Relaxed crystal structures

AlNbO4 (Pm), relaxed in HSE06:
{"group": "Pm", "cell": {"a": 12.205, "b": 3.764, "c": 6.459, "beta": 107.17}, "sites": [["Nb", "1a", 0.198, 0, 0.31], ["Al", "1a", 0.7743, 0, 0.6758], ["Al", "1b", 0.6766, 0.5, 0.3188], ["Al", "1b", 0.2926, 0.5, 0.7326], ["Nb", "1a", 0.0783, 0, 0.7146], ["Nb", "1a", 0.8697, 0, 0.2589], ["Nb", "1b", 0.5818, 0.5, 0.7284], ["Al", "1b", 0.3976, 0.5, 0.2796], ["O", "1a", 0.035, 0, 0.37], ["O", "1a", 0.9215, 0, 0.6376], ["O", "1b", 0.5445, 0.5, 0.3807], ["O", "1b", 0.4195, 0.5, 0.6332], ["O", "1a", 0.1108, 0, 0.0175], ["O", "1a", 0.8413, 0, 0.9744], ["O", "1b", 0.6206, 0.5, 0.0209], ["O", "1b", 0.3352, 0.5, 1.0069], ["O", "1a", 0.2437, 0, 0.6554], ["O", "1a", 0.7197, 0, 0.355], ["O", "1b", 0.7446, 0.5, 0.6428], ["O", "1b", 0.2105, 0.5, 0.3737], ["O", "1a", 0.3495, 0, 0.3098], ["O", "1a", 0.625, 0, 0.7108], ["O", "1b", 0.8381, 0.5, 0.2926], ["O", "1b", 0.1189, 0.5, 0.7108]]}

ScNbO4 (C2/c), relaxed in HSE06:
{"group": "I2/c", "cell": {"a": 5.041, "b": 10.573, "c": 4.931, "beta": 94.07}, "sites": [["Sc", "4e", 0, 0.6293, 0.25], ["Nb", "4e", 0, 0.1093, 0.25], ["O", "8f", 0.2523, 0.0338, 0.0258], ["O", "8f", 0.1779, 0.2116, 0.5066]]}
